Relaxed crystal structures

BiAuO2 (P21/m), relaxed in r2SCAN:
{"group": "P2_1/m", "cell": {"a": 6.435, "b": 3.612, "c": 6.717, "beta": 116.11}, "sites": [["Bi", "2e", 0.0695, 0.25, 0.2657], ["Au", "2e", 0.4706, 0.25, 0.8115], ["O", "2e", 0.1215, 0.25, 0.6925], ["O", "2e", 0.8172, 0.25, 0.9171]]}

BiAuO2 (C2/c), relaxed in r2SCAN:
{"group": "C2/c", "cell": {"a": 9.234, "b": 8.03, "c": 5.638, "beta": 124.74}, "sites": [["Bi", "4e", 0, 0.1279, 0.25], ["Au", "4c", 0.25, 0.25, 0], ["O", "8f", 0.1568, 0.9441, 0.2269]]}

BiGaTeO6 (P312), relaxed in r2SCAN:
{"group": "P312", "cell": {"a": 5.163, "c": 5.01}, "sites": [["Bi", "1a", 0, 0, 0], ["Ga", "1d", "1/3", "2/3", 0.5], ["Te", "1f", "2/3", "1/3", 0.5], ["O", "6l", 0.3741, 0.0073, 0.2854]]}

BiInTeO6 (P312), relaxed in r2SCAN:
{"group": "P312", "cell": {"a": 5.408, "c": 4.912}, "sites": [["Bi", "1a", 0, 0, 0], ["In", "1d", "1/3", "2/3", 0.5], ["Te", "1f", "2/3", "1/3", 0.5], ["O", "6l", 0.3768, 0.0301, 0.2786]]}

BiGaTeO6 (P-31c), relaxed in r2SCAN:
{"group": "P-31c", "cell": {"a": 5.164, "c": 10.014}, "sites": [["Bi", "2b", 0, 0, 0], ["Ga", "2c", "1/3", "2/3", 0.25], ["Te", "2d", "2/3", "1/3", 0.25], ["O", "12i", 0.0075, 0.3743, 0.6426]]}
